Relaxed structures from a DFT study of an adlayer of Me-amd on Co/Si-terminated CoSi2(110)

They can include metastable forms and reference structures, such as a clean host or a free molecule. Learned potentials proposed many of the starting structures, and made any amorphous part.

A slab (C8Co30H18N4Si60), relaxed in rev-vdW-DF2 with the first 54 atoms held:
120
Lattice="11.3475 0 0 -3.7825 10.6985 0 0 0 25" pbc="T T F"
Co 0 0 6
Si 6.935 0.446 6
Si 9.456 1.337 6
Co 5.043 1.783 6
Si 0.63 2.229 6
Si 3.152 3.12 6
Co -1.261 3.566 6
Si 5.674 4.012 6
Si 8.195 4.904 6
Co 3.783 5.349 6
Si -0.63 5.795 6
Si 1.891 6.687 6
Co -2.522 7.132 6
Si 4.413 7.578 6
Si 6.935 8.47 6
Co 2.522 8.915 6
Si -1.891 9.361 6
Si 0.63 10.253 6
Si 1.261 0.446 7.891
Co 8.195 0.892 7.891
Si 3.783 1.337 7.891
Si 6.304 2.229 7.891
Co 1.891 2.675 7.891
Si 8.826 3.12 7.891
Si 0 4.012 7.891
Co 6.935 4.458 7.891
Si 2.522 4.904 7.891
Si 5.043 5.795 7.891
Co 0.63 6.241 7.891
Si 7.565 6.687 7.891
Si -1.261 7.578 7.891
Co 5.674 8.024 7.891
Si 1.261 8.47 7.891
Si 3.782 9.361 7.891
Co -0.63 9.807 7.891
Si 6.304 10.253 7.891
Co 0 0 9.783
Si 6.935 0.446 9.783
Si 9.456 1.337 9.783
Co 5.043 1.783 9.783
Si 0.63 2.229 9.783
Si 3.152 3.12 9.783
Co -1.261 3.566 9.783
Si 5.674 4.012 9.783
Si 8.195 4.904 9.783
Co 3.783 5.349 9.783
Si -0.63 5.795 9.783
Si 1.891 6.687 9.783
Co -2.522 7.132 9.783
Si 4.413 7.578 9.783
Si 6.935 8.47 9.783
Co 2.522 8.915 9.783
Si -1.891 9.361 9.783
Si 0.63 10.253 9.783
Co 8.196 0.892 11.608
Co 6.923 4.455 11.59
Co 0.631 6.241 11.636
Co 5.685 8.027 11.59
Si 1.216 0.448 11.732
Si 3.828 1.335 11.732
Si 6.289 2.213 11.732
Si 8.799 3.114 11.659
Si -0.01 4.015 11.694
Si 2.521 4.922 11.674
Si 5.048 5.809 11.666
Si 7.56 6.673 11.665
Si -1.26 7.56 11.673
Si 1.271 8.467 11.694
Si 3.809 9.368 11.66
Si 6.32 10.268 11.732
Co 1.881 2.66 11.78
Co -0.621 9.821 11.78
Si 3.333 3.193 13.381
Si -2.073 9.288 13.38
Co 10.007 3.565 13.502
Si 5.765 4.109 13.537
Co 3.821 5.38 13.536
Si -0.681 5.774 13.486
Si 1.942 6.708 13.486
Co 8.786 7.101 13.535
Si 6.843 8.373 13.537
Co 2.6 8.917 13.503
Si 7.04 0.424 13.574
Si 9.35 1.36 13.573
Si 0.524 2.184 13.604
Si 8.119 4.883 13.562
Si 4.488 7.599 13.561
Si 0.736 10.298 13.605
Co 5.101 1.823 13.696
Co 7.508 10.658 13.696
H 1.419 4.345 15.212
H -0.162 8.14 15.218
N 0.959 2.311 15.391
N 0.296 10.175 15.392
N 0.092 0.187 15.639
N 4.951 1.599 15.638
C 1.351 3.585 15.999
C -0.101 8.904 16.002
H 6.495 2.928 16.11
H 6.101 9.573 16.121
C 4.445 0.513 16.192
C 0.591 1.276 16.193
H 4.872 3.573 16.394
H 7.72 8.904 16.374
C 5.493 2.663 16.478
H 2.342 3.523 16.482
H -1.096 8.968 16.476
C 7.112 9.82 16.476
H 0.605 3.937 16.731
H 0.638 8.556 16.742
H 5.584 2.383 17.536
H 7.041 10.089 17.539
C 4.28 0.363 17.685
C 0.739 1.435 17.687
H 1.521 2.16 17.931
H -0.297 10.347 17.923
H -0.201 1.794 18.138
H 1.427 10.691 18.149
H 1 0.484 18.164
H 4.026 1.319 18.156

A slab (C12Co30H27N6Si60), relaxed in rev-vdW-DF2 with the first 54 atoms held:
135
Lattice="11.3475 0 0 -3.7825 10.6985 0 0 0 25" pbc="T T F"
Co 0 0 6
Si 6.935 0.446 6
Si 9.456 1.337 6
Co 5.043 1.783 6
Si 0.63 2.229 6
Si 3.152 3.12 6
Co -1.261 3.566 6
Si 5.674 4.012 6
Si 8.195 4.904 6
Co 3.783 5.349 6
Si -0.63 5.795 6
Si 1.891 6.687 6
Co -2.522 7.132 6
Si 4.413 7.578 6
Si 6.935 8.47 6
Co 2.522 8.915 6
Si -1.891 9.361 6
Si 0.63 10.253 6
Si 1.261 0.446 7.891
Co 8.195 0.892 7.891
Si 3.783 1.337 7.891
Si 6.304 2.229 7.891
Co 1.891 2.675 7.891
Si 8.826 3.12 7.891
Si 0 4.012 7.891
Co 6.935 4.458 7.891
Si 2.522 4.904 7.891
Si 5.043 5.795 7.891
Co 0.63 6.241 7.891
Si 7.565 6.687 7.891
Si -1.261 7.578 7.891
Co 5.674 8.024 7.891
Si 1.261 8.47 7.891
Si 3.782 9.361 7.891
Co -0.63 9.807 7.891
Si 6.304 10.253 7.891
Co 0 0 9.783
Si 6.935 0.446 9.783
Si 9.456 1.337 9.783
Co 5.043 1.783 9.783
Si 0.63 2.229 9.783
Si 3.152 3.12 9.783
Co -1.261 3.566 9.783
Si 5.674 4.012 9.783
Si 8.195 4.904 9.783
Co 3.783 5.349 9.783
Si -0.63 5.795 9.783
Si 1.891 6.687 9.783
Co -2.522 7.132 9.783
Si 4.413 7.578 9.783
Si 6.935 8.47 9.783
Co 2.522 8.915 9.783
Si -1.891 9.361 9.783
Si 0.63 10.253 9.783
Si 3.763 1.332 11.64
Si 6.328 2.267 11.625
Si 8.802 3.142 11.634
Co 6.925 4.486 11.591
Co 0.617 6.271 11.585
Co 5.694 8.028 11.593
Si 1.236 0.427 11.739
Co 8.183 0.866 11.747
Si -0.009 4.055 11.659
Si 2.512 4.94 11.669
Si 5.043 5.818 11.67
Si 7.606 6.706 11.725
Si 1.318 8.455 11.723
Si 3.783 9.317 11.734
Si 6.343 10.243 11.712
Co 1.861 2.677 11.762
Si -1.306 7.551 11.76
Co -0.647 9.781 11.78
Si 9.556 1.453 13.397
Si 3.33 3.206 13.384
Si 0.832 10.307 13.351
Co 5.098 1.815 13.45
Co 10.035 3.645 13.479
Si 8.103 4.865 13.495
Co 3.793 5.426 13.532
Si -0.541 5.798 13.537
Si 1.818 6.636 13.507
Si 6.903 8.418 13.523
Si 0.571 2.226 13.604
Si 5.707 4.063 13.558
Si 4.577 7.584 13.568
Si 6.949 0.404 13.655
Co 8.807 7.081 13.709
Co 2.583 8.864 13.706
Si -1.932 9.301 13.652
Co 7.53 10.689 13.667
H 7.642 2.559 15.338
H 1.507 4.342 15.276
H 2.904 0.644 15.351
N 0.839 2.365 15.429
N -1.293 9.29 15.398
N 7.285 0.503 15.473
N 11.236 0.269 15.628
N -2.214 7.189 15.645
N 2.765 9.017 15.662
H 5.897 9.593 15.879
C -0.747 10.491 16.031
C 7.606 1.781 16.11
C 1.3 3.601 16.058
H 1.492 7.424 16.13
C 0.336 1.368 16.206
H 7.675 5.804 16.2
C -1.561 8.206 16.172
C 3.208 10.119 16.241
H 0.334 10.395 16.236
H 9.337 5.204 16.352
H 3.211 7.074 16.358
C 6.776 9.952 16.432
C 8.694 6.093 16.499
C 2.44 7.856 16.484
H 8.595 1.758 16.602
H 2.237 3.445 16.622
H 7.429 9.077 16.588
H 0.535 4.036 16.725
H 6.835 2.079 16.841
H 2.511 0.029 16.972
H 6.433 10.325 17.409
H 8.676 6.355 17.567
H 2.338 8.088 17.554
C -1.09 8.203 17.608
C 0.308 1.581 17.701
H -0.217 8.853 17.734
C 3.391 10.211 17.74
H -0.802 7.192 17.917
H 7.742 0.401 18.025
H -0.598 2.133 18.005
H 1.172 2.173 18.024
H 3.927 9.33 18.117
H 0.328 0.632 18.246
H -1.875 8.558 18.297
H 2.418 10.257 18.258

A slab (C12Co30H27N6Si60), relaxed in rev-vdW-DF2 with the first 54 atoms held:
135
Lattice="11.3475 0 0 -3.7825 10.6985 0 0 0 25" pbc="T T F"
Co 0 0 6
Si 6.935 0.446 6
Si 9.456 1.337 6
Co 5.043 1.783 6
Si 0.63 2.229 6
Si 3.152 3.12 6
Co -1.261 3.566 6
Si 5.674 4.012 6
Si 8.195 4.904 6
Co 3.783 5.349 6
Si -0.63 5.795 6
Si 1.891 6.687 6
Co -2.522 7.132 6
Si 4.413 7.578 6
Si 6.935 8.47 6
Co 2.522 8.915 6
Si -1.891 9.361 6
Si 0.63 10.253 6
Si 1.261 0.446 7.891
Co 8.195 0.892 7.891
Si 3.783 1.337 7.891
Si 6.304 2.229 7.891
Co 1.891 2.675 7.891
Si 8.826 3.12 7.891
Si 0 4.012 7.891
Co 6.935 4.458 7.891
Si 2.522 4.904 7.891
Si 5.043 5.795 7.891
Co 0.63 6.241 7.891
Si 7.565 6.687 7.891
Si -1.261 7.578 7.891
Co 5.674 8.024 7.891
Si 1.261 8.47 7.891
Si 3.782 9.361 7.891
Co -0.63 9.807 7.891
Si 6.304 10.253 7.891
Co 0 0 9.783
Si 6.935 0.446 9.783
Si 9.456 1.337 9.783
Co 5.043 1.783 9.783
Si 0.63 2.229 9.783
Si 3.152 3.12 9.783
Co -1.261 3.566 9.783
Si 5.674 4.012 9.783
Si 8.195 4.904 9.783
Co 3.783 5.349 9.783
Si -0.63 5.795 9.783
Si 1.891 6.687 9.783
Co -2.522 7.132 9.783
Si 4.413 7.578 9.783
Si 6.935 8.47 9.783
Co 2.522 8.915 9.783
Si -1.891 9.361 9.783
Si 0.63 10.253 9.783
Co 8.199 0.902 11.594
Co 1.891 2.669 11.59
Co 6.94 4.484 11.596
Si 1.234 8.455 11.633
Si 3.801 9.399 11.639
Si 1.212 0.46 11.745
Si 3.774 1.376 11.664
Si 6.312 2.25 11.655
Si 8.816 3.131 11.651
Si -0.004 3.981 11.673
Si 2.586 4.876 11.741
Si 5.035 5.77 11.726
Si 7.607 6.679 11.708
Si -1.278 7.558 11.723
Si 6.324 10.291 11.71
Co 0.634 6.203 11.771
Co 5.662 8.021 11.758
Co -0.673 9.803 11.754
Si 0.801 10.385 13.336
Si 2.049 6.762 13.402
Si 7.049 8.542 13.407
Co 2.537 8.972 13.447
Si 9.348 1.318 13.51
Co 5.054 1.875 13.528
Si 0.682 2.314 13.522
Si 3.06 3.045 13.547
Co 10.061 3.483 13.506
Si 5.838 4.027 13.54
Si 8.18 4.811 13.543
Si 6.962 0.518 13.562
Si -0.713 5.73 13.571
Si 4.384 7.542 13.628
Si -1.925 9.384 13.628
Co 11.313 0.048 13.707
Co 3.868 5.288 13.705
Co 8.813 7.11 13.653
H 1.484 4.857 15.249
H 0.099 8.367 15.34
H 5.189 9.695 15.337
N -0.415 5.714 15.397
N -1.441 9.786 15.368
N 4.606 7.696 15.455
N 0.363 0.258 15.632
N -2.382 6.89 15.604
N 4.143 5.433 15.659
H 4.305 3.365 15.942
C 0.747 5.099 16.025
H 7.46 8.275 16.001
C -0.297 9.14 16.012
H 9.806 0.987 16.113
C 4.803 8.996 16.091
C -2.26 10.557 16.125
C -1.433 6.17 16.172
C 4.347 6.61 16.228
H 0.524 9.852 16.211
C 7.875 7.363 16.447
C 10.822 1 16.524
H 0.499 4.154 16.539
C 4.086 4.263 16.535
H 7.064 6.614 16.493
H 3.859 9.418 16.479
H -0.23 2.063 16.602
H 1.223 5.793 16.741
H 5.537 8.939 16.912
H 3.084 4.127 16.983
H -0.591 8.653 16.957
H 4.83 4.316 17.346
C 1.975 0.255 17.508
H 10.792 0.565 17.537
H 8.202 7.603 17.474
H 3.069 0.277 17.569
C -1.486 5.802 17.634
C 4.259 6.8 17.724
H 1.601 1.254 17.763
H -0.788 4.995 17.875
H 8.849 5.466 17.9
H 3.774 7.756 17.96
H 3.681 5.998 18.193
H 5.258 6.816 18.192
H -1.242 6.661 18.281
H -2.175 10.251 18.276

A slab (C12Co30H27N6Si60), relaxed in rev-vdW-DF2 with the first 54 atoms held:
135
Lattice="11.3475 0 0 -3.7825 10.6985 0 0 0 25" pbc="T T F"
Co 0 0 6
Si 6.935 0.446 6
Si 9.456 1.337 6
Co 5.043 1.783 6
Si 0.63 2.229 6
Si 3.152 3.12 6
Co -1.261 3.566 6
Si 5.674 4.012 6
Si 8.195 4.904 6
Co 3.783 5.349 6
Si -0.63 5.795 6
Si 1.891 6.687 6
Co -2.522 7.132 6
Si 4.413 7.578 6
Si 6.935 8.47 6
Co 2.522 8.915 6
Si -1.891 9.361 6
Si 0.63 10.253 6
Si 1.261 0.446 7.891
Co 8.195 0.892 7.891
Si 3.783 1.337 7.891
Si 6.304 2.229 7.891
Co 1.891 2.675 7.891
Si 8.826 3.12 7.891
Si 0 4.012 7.891
Co 6.935 4.458 7.891
Si 2.522 4.904 7.891
Si 5.043 5.795 7.891
Co 0.63 6.241 7.891
Si 7.565 6.687 7.891
Si -1.261 7.578 7.891
Co 5.674 8.024 7.891
Si 1.261 8.47 7.891
Si 3.782 9.361 7.891
Co -0.63 9.807 7.891
Si 6.304 10.253 7.891
Co 0 0 9.783
Si 6.935 0.446 9.783
Si 9.456 1.337 9.783
Co 5.043 1.783 9.783
Si 0.63 2.229 9.783
Si 3.152 3.12 9.783
Co -1.261 3.566 9.783
Si 5.674 4.012 9.783
Si 8.195 4.904 9.783
Co 3.783 5.349 9.783
Si -0.63 5.795 9.783
Si 1.891 6.687 9.783
Co -2.522 7.132 9.783
Si 4.413 7.578 9.783
Si 6.935 8.47 9.783
Co 2.522 8.915 9.783
Si -1.891 9.361 9.783
Si 0.63 10.253 9.783
Si 8.808 3.115 11.64
Si 0.025 4.049 11.626
Si 2.498 4.924 11.635
Co 0.621 6.269 11.591
Co 5.66 8.053 11.584
Co -0.609 9.815 11.594
Si 1.261 0.402 11.733
Si 3.827 1.331 11.716
Si 6.285 2.21 11.735
Co 1.881 2.648 11.748
Si 5.034 5.836 11.66
Si 7.555 6.725 11.67
Si -1.26 7.603 11.669
Si 1.301 8.489 11.725
Si 6.363 10.237 11.724
Co 8.181 0.864 11.779
Co 6.907 4.461 11.759
Si 3.737 9.334 11.76
Si 9.659 1.39 13.354
Si 3.258 3.229 13.397
Si 8.375 4.99 13.384
Co -1.207 3.596 13.451
Co 3.728 5.427 13.48
Si 1.796 6.648 13.497
Co -2.512 7.212 13.532
Si 4.502 7.58 13.533
Si 6.856 8.417 13.51
Si 0.597 10.21 13.52
Si 5.616 4.014 13.596
Si -0.599 5.848 13.558
Si -1.724 9.369 13.568
Si 6.901 0.381 13.651
Co 5.027 1.779 13.673
Si 0.646 2.185 13.653
Co 2.503 8.864 13.71
Co -3.719 10.644 13.708
H 1.327 4.346 15.333
H 6.717 6.081 15.3
N 7.549 0.369 15.396
H 7.921 2.429 15.352
N 5.83 4.19 15.422
N 0.982 2.287 15.47
N 5.012 2.037 15.638
N 2.857 8.961 15.642
N 0.252 0.101 15.663
H 4.674 0.001 16.005
C 8.064 1.581 16.034
C 1.296 3.569 16.106
C 6.284 5.421 16.063
H 6.573 9.181 16.121
C 0.693 1.205 16.24
H 9.145 1.507 16.25
C 5.322 3.193 16.197
H 1.407 7.58 16.226
C 3.515 9.978 16.166
H 3.067 6.965 16.315
H -3.052 8.873 16.386
C 4.496 0.967 16.492
H 5.458 5.977 16.539
C 2.437 7.858 16.495
C 7.503 9.638 16.489
H 3.405 1.057 16.63
H 2.284 3.553 16.598
H 0.523 3.862 16.837
H 7.067 5.214 16.813
H 7.523 1.808 16.968
H 4.984 0.941 17.482
H 2.458 8.104 17.568
H 7.373 9.877 17.555
C 4.006 9.965 17.595
C 0.873 1.305 17.739
C 5.099 3.492 17.66
H 4.848 10.653 17.727
H 4.645 4.486 17.775
H 4.347 8.96 17.875
H 1.467 2.179 18.018
H 1.379 0.413 18.13
H 4.439 2.761 18.133
H 6.051 3.509 18.217
H -0.101 1.387 18.251
H 3.214 10.263 18.302

A slab (C12Co30H27N6Si60), relaxed in rev-vdW-DF2 with the first 54 atoms held:
135
Lattice="11.3475 0 0 -3.7825 10.6985 0 0 0 25" pbc="T T F"
Co 0 0 6
Si 6.935 0.446 6
Si 9.456 1.337 6
Co 5.043 1.783 6
Si 0.63 2.229 6
Si 3.152 3.12 6
Co -1.261 3.566 6
Si 5.674 4.012 6
Si 8.195 4.904 6
Co 3.783 5.349 6
Si -0.63 5.795 6
Si 1.891 6.687 6
Co -2.522 7.132 6
Si 4.413 7.578 6
Si 6.935 8.47 6
Co 2.522 8.915 6
Si -1.891 9.361 6
Si 0.63 10.253 6
Si 1.261 0.446 7.891
Co 8.195 0.892 7.891
Si 3.783 1.337 7.891
Si 6.304 2.229 7.891
Co 1.891 2.675 7.891
Si 8.826 3.12 7.891
Si 0 4.012 7.891
Co 6.935 4.458 7.891
Si 2.522 4.904 7.891
Si 5.043 5.795 7.891
Co 0.63 6.241 7.891
Si 7.565 6.687 7.891
Si -1.261 7.578 7.891
Co 5.674 8.024 7.891
Si 1.261 8.47 7.891
Si 3.782 9.361 7.891
Co -0.63 9.807 7.891
Si 6.304 10.253 7.891
Co 0 0 9.783
Si 6.935 0.446 9.783
Si 9.456 1.337 9.783
Co 5.043 1.783 9.783
Si 0.63 2.229 9.783
Si 3.152 3.12 9.783
Co -1.261 3.566 9.783
Si 5.674 4.012 9.783
Si 8.195 4.904 9.783
Co 3.783 5.349 9.783
Si -0.63 5.795 9.783
Si 1.891 6.687 9.783
Co -2.522 7.132 9.783
Si 4.413 7.578 9.783
Si 6.935 8.47 9.783
Co 2.522 8.915 9.783
Si -1.891 9.361 9.783
Si 0.63 10.253 9.783
Co 8.198 0.902 11.594
Co 1.891 2.669 11.59
Co 6.941 4.484 11.596
Si 1.234 8.455 11.633
Si 3.801 9.398 11.639
Si 1.212 0.459 11.745
Si 3.774 1.376 11.664
Si 6.311 2.25 11.655
Si 8.816 3.131 11.651
Si -0.004 3.981 11.673
Si 2.586 4.876 11.74
Si 5.036 5.77 11.725
Si 7.607 6.679 11.708
Si -1.277 7.558 11.723
Si 6.324 10.292 11.71
Co 0.634 6.203 11.771
Co 5.662 8.021 11.758
Co -0.673 9.803 11.755
Si 0.8 10.385 13.337
Si 2.049 6.762 13.402
Si 7.049 8.541 13.406
Co 2.536 8.971 13.447
Si 9.348 1.318 13.51
Co 5.054 1.875 13.529
Si 0.682 2.314 13.523
Si 3.06 3.045 13.547
Co 10.061 3.483 13.506
Si 5.838 4.026 13.539
Si 8.18 4.81 13.544
Si 6.962 0.517 13.561
Si -0.713 5.73 13.57
Si 4.384 7.542 13.627
Si -1.925 9.384 13.629
Co 11.312 0.048 13.707
Co 3.868 5.289 13.705
Co 8.814 7.11 13.652
H 1.486 4.857 15.247
H 0.097 8.366 15.34
H 5.189 9.696 15.334
N -0.414 5.713 15.396
N -1.443 9.785 15.369
N 4.605 7.697 15.454
N 0.36 0.256 15.633
N -2.382 6.888 15.603
N 4.143 5.435 15.658
H 4.31 3.368 15.942
C 0.748 5.098 16.023
H 7.458 8.27 16.002
C -0.299 9.139 16.012
H 9.803 0.987 16.111
C 4.805 8.998 16.089
C -2.264 10.554 16.126
C -1.432 6.168 16.17
C 4.346 6.612 16.227
H 0.521 9.851 16.212
C 7.873 7.357 16.445
C 10.818 0.997 16.525
H 0.5 4.152 16.535
C 4.086 4.265 16.534
H 7.062 6.606 16.486
H 3.861 9.42 16.478
H -0.232 2.059 16.607
H 1.223 5.791 16.741
H 5.54 8.941 16.908
H 3.082 4.126 16.978
H -0.593 8.652 16.957
H 4.826 4.321 17.349
C 1.968 0.248 17.512
H 10.785 0.559 17.537
H 8.196 7.592 17.474
H 3.062 0.267 17.577
C -1.487 5.799 17.632
C 4.259 6.801 17.723
H 1.594 1.247 17.767
H -0.777 5.004 17.877
H 8.853 5.446 17.892
H 3.791 7.764 17.962
H 3.664 6.007 18.187
H 5.256 6.795 18.193
H -1.261 6.662 18.281
H -2.186 10.243 18.276

A slab (C16Co30H36N8Si60), relaxed in rev-vdW-DF2 with the first 54 atoms held:
150
Lattice="11.3475 0 0 -3.7825 10.6985 0 0 0 25" pbc="T T F"
Co 0 0 6
Si 6.935 0.446 6
Si 9.456 1.337 6
Co 5.043 1.783 6
Si 0.63 2.229 6
Si 3.152 3.12 6
Co -1.261 3.566 6
Si 5.674 4.012 6
Si 8.195 4.904 6
Co 3.783 5.349 6
Si -0.63 5.795 6
Si 1.891 6.687 6
Co -2.522 7.132 6
Si 4.413 7.578 6
Si 6.935 8.47 6
Co 2.522 8.915 6
Si -1.891 9.361 6
Si 0.63 10.253 6
Si 1.261 0.446 7.891
Co 8.195 0.892 7.891
Si 3.783 1.337 7.891
Si 6.304 2.229 7.891
Co 1.891 2.675 7.891
Si 8.826 3.12 7.891
Si 0 4.012 7.891
Co 6.935 4.458 7.891
Si 2.522 4.904 7.891
Si 5.043 5.795 7.891
Co 0.63 6.241 7.891
Si 7.565 6.687 7.891
Si -1.261 7.578 7.891
Co 5.674 8.024 7.891
Si 1.261 8.47 7.891
Si 3.782 9.361 7.891
Co -0.63 9.807 7.891
Si 6.304 10.253 7.891
Co 0 0 9.783
Si 6.935 0.446 9.783
Si 9.456 1.337 9.783
Co 5.043 1.783 9.783
Si 0.63 2.229 9.783
Si 3.152 3.12 9.783
Co -1.261 3.566 9.783
Si 5.674 4.012 9.783
Si 8.195 4.904 9.783
Co 3.783 5.349 9.783
Si -0.63 5.795 9.783
Si 1.891 6.687 9.783
Co -2.522 7.132 9.783
Si 4.413 7.578 9.783
Si 6.935 8.47 9.783
Co 2.522 8.915 9.783
Si -1.891 9.361 9.783
Si 0.63 10.253 9.783
Co 1.917 2.677 11.587
Si 8.812 3.101 11.617
Si 0.033 3.999 11.626
Co 5.7 8.026 11.588
Si 1.247 8.451 11.617
Si 3.816 9.348 11.626
Si 1.234 0.461 11.737
Co 8.18 0.876 11.746
Si 3.798 1.359 11.696
Si 6.269 2.225 11.714
Co 6.895 4.453 11.744
Si 2.576 4.905 11.718
Si 5.016 5.811 11.737
Co 0.615 6.226 11.745
Si 7.581 6.708 11.697
Si -1.296 7.574 11.714
Co -0.67 9.802 11.744
Si 6.359 10.254 11.719
Si 8.356 4.907 13.335
Si 0.79 10.258 13.334
Si 9.57 1.391 13.41
Co -1.226 3.547 13.441
Si 2.006 6.742 13.409
Co 2.557 8.898 13.441
Si 0.703 2.321 13.515
Si 3.111 3.145 13.49
Si 4.485 7.673 13.515
Si 6.895 8.492 13.492
Si 6.888 0.455 13.603
Co 5.009 1.772 13.648
Si 5.642 4.006 13.626
Si -0.675 5.803 13.6
Si -1.922 9.354 13.627
Co 0.035 0.032 13.712
Co 3.817 5.383 13.711
Co 8.794 7.12 13.65
H 7.666 2.88 15.284
H 0.104 8.228 15.281
N 7.071 0.375 15.448
N 6.149 4.315 15.396
H 1.396 4.804 15.386
N -0.487 5.718 15.444
N -1.413 9.661 15.396
H 5.169 10.155 15.394
N 0.479 0.271 15.648
N 5.083 1.538 15.613
N 4.259 5.625 15.647
N 8.874 6.881 15.614
H 10.218 1.57 15.983
C 7.27 3.603 16.005
H 2.65 6.924 15.981
C -0.292 8.949 16.004
H 3.835 3.151 16.083
C 0.566 4.941 16.093
H 7.624 8.492 16.087
C 4.339 10.299 16.101
C 6.028 0.825 16.198
H 3.051 1.582 16.163
C 5.33 5.054 16.18
C -1.528 6.165 16.197
H 6.845 6.921 16.174
C -2.233 10.399 16.181
H 8.092 4.289 16.265
H 0.53 9.634 16.266
C 3.99 2.107 16.39
H 0.217 3.936 16.383
C 7.784 7.449 16.396
H 3.988 9.297 16.398
C -0.311 1.107 16.547
C 3.471 6.464 16.544
H 6.962 3.049 16.906
H -0.599 8.391 16.903
H 8.506 0.126 16.987
H 0.292 1.924 16.982
H 0.948 5.462 16.983
H 4.076 7.284 16.973
H 10.607 0.524 17.383
H 3.045 5.886 17.384
H 4.162 2.099 17.479
H 7.962 7.443 17.484
C 6.018 0.451 17.664
C 5.606 5.164 17.663
C -1.538 5.784 17.66
C -1.957 10.509 17.663
H -1.261 4.727 17.777
H 2.515 10.094 17.788
H 6.62 4.85 17.923
H -0.948 10.182 17.927
H 1.702 0.844 18.014
H 5.468 6.193 18.017
H 5.035 0.593 18.122
H 8.828 5.926 18.12
H 6.75 1.046 18.235
H 4.896 4.531 18.224
H -0.804 6.374 18.234
H -2.677 9.89 18.226

A slab (C16Co30H36N8Si60), relaxed in rev-vdW-DF2 with the first 54 atoms held:
150
Lattice="11.3475 0 0 -3.7825 10.6985 0 0 0 25" pbc="T T F"
Co 0 0 6
Si 6.935 0.446 6
Si 9.456 1.337 6
Co 5.043 1.783 6
Si 0.63 2.229 6
Si 3.152 3.12 6
Co -1.261 3.566 6
Si 5.674 4.012 6
Si 8.195 4.904 6
Co 3.783 5.349 6
Si -0.63 5.795 6
Si 1.891 6.687 6
Co -2.522 7.132 6
Si 4.413 7.578 6
Si 6.935 8.47 6
Co 2.522 8.915 6
Si -1.891 9.361 6
Si 0.63 10.253 6
Si 1.261 0.446 7.891
Co 8.195 0.892 7.891
Si 3.783 1.337 7.891
Si 6.304 2.229 7.891
Co 1.891 2.675 7.891
Si 8.826 3.12 7.891
Si 0 4.012 7.891
Co 6.935 4.458 7.891
Si 2.522 4.904 7.891
Si 5.043 5.795 7.891
Co 0.63 6.241 7.891
Si 7.565 6.687 7.891
Si -1.261 7.578 7.891
Co 5.674 8.024 7.891
Si 1.261 8.47 7.891
Si 3.782 9.361 7.891
Co -0.63 9.807 7.891
Si 6.304 10.253 7.891
Co 0 0 9.783
Si 6.935 0.446 9.783
Si 9.456 1.337 9.783
Co 5.043 1.783 9.783
Si 0.63 2.229 9.783
Si 3.152 3.12 9.783
Co -1.261 3.566 9.783
Si 5.674 4.012 9.783
Si 8.195 4.904 9.783
Co 3.783 5.349 9.783
Si -0.63 5.795 9.783
Si 1.891 6.687 9.783
Co -2.522 7.132 9.783
Si 4.413 7.578 9.783
Si 6.935 8.47 9.783
Co 2.522 8.915 9.783
Si -1.891 9.361 9.783
Si 0.63 10.253 9.783
Si 8.784 3.161 11.642
Si 0.008 4.029 11.63
Co 6.887 4.486 11.588
Co 0.642 6.218 11.561
Si 1.246 8.447 11.62
Si 3.805 9.376 11.619
Si 1.236 0.426 11.69
Co 8.207 0.923 11.743
Si 3.821 1.346 11.734
Si 6.261 2.256 11.718
Si 2.544 4.907 11.719
Si 4.992 5.777 11.716
Si 7.618 6.67 11.735
Si -1.267 7.525 11.697
Co 5.722 8.024 11.749
Si 6.322 10.261 11.701
Co 1.925 2.658 11.755
Co -0.616 9.808 11.755
Si 6.837 0.348 13.408
Si 0.442 2.24 13.358
Si 4.278 7.548 13.359
Co 2.506 8.886 13.443
Si -1.994 9.259 13.403
Co -1.291 3.651 13.467
Si 5.685 4.111 13.533
Si 8.091 4.81 13.513
Si -0.488 5.794 13.52
Si 1.778 6.732 13.462
Si 9.5 1.38 13.579
Si 3.208 3.179 13.595
Si 6.997 8.377 13.625
Si 0.679 10.313 13.618
Co 7.55 10.662 13.647
Co 5.067 1.829 13.673
Co 3.707 5.407 13.71
Co -2.451 7.039 13.672
H 2.238 1.082 15.2
H 7.497 2.43 15.277
N 2.508 3.144 15.308
N 9.251 1.316 15.407
N 6.545 7.895 15.356
H -0.14 8.186 15.361
H 4.981 9.291 15.423
N 0.504 10.169 15.461
N 2.961 5.381 15.588
N 8.534 6.744 15.599
N 7.342 10.685 15.618
N 4.984 1.674 15.66
H 2.879 7.457 15.838
C 2.073 1.904 15.907
H -2.502 9.269 15.906
C 8.151 2.009 16.05
H 5.198 3.74 15.972
H 1.001 1.938 16.141
C 2.44 4.261 16.055
C 7.346 7.066 16.073
C 5.437 8.526 16.064
C 0.186 8.909 16.121
C 4.712 0.508 16.225
C 10.18 0.717 16.185
H -0.873 6.226 16.155
H 9.319 4.905 16.337
H 4.664 7.8 16.317
C 2.726 6.546 16.43
C -1.905 5.999 16.459
C -3.087 9.974 16.502
C 5.185 2.813 16.559
H 1.061 8.489 16.635
H 7.556 1.308 16.661
H 8.494 2.846 16.684
H 2.639 1.681 16.828
H 1.693 6.58 16.806
H -0.622 9.028 16.861
H 5.772 9.005 17.001
H -2.384 10.648 17.019
H 6.133 2.764 17.119
H 4.371 2.896 17.303
H 0.715 4.614 17.285
H 5.743 6.353 17.31
H 3.402 6.559 17.308
H 7.734 9.398 17.283
C 1.74 4.217 17.394
C 6.826 6.519 17.381
H -2.02 6.264 17.523
H 7.298 5.557 17.612
C 4.876 0.262 17.706
C 10.104 0.956 17.674
H 1.657 3.202 17.793
H 10.071 2.039 17.875
H 1.736 10.081 17.869
H 9.186 0.525 18.104
H 2.258 4.833 18.14
H 3.911 0.042 18.193
H 10.962 0.537 18.206
H 5.329 1.115 18.218
H 7.005 7.202 18.229
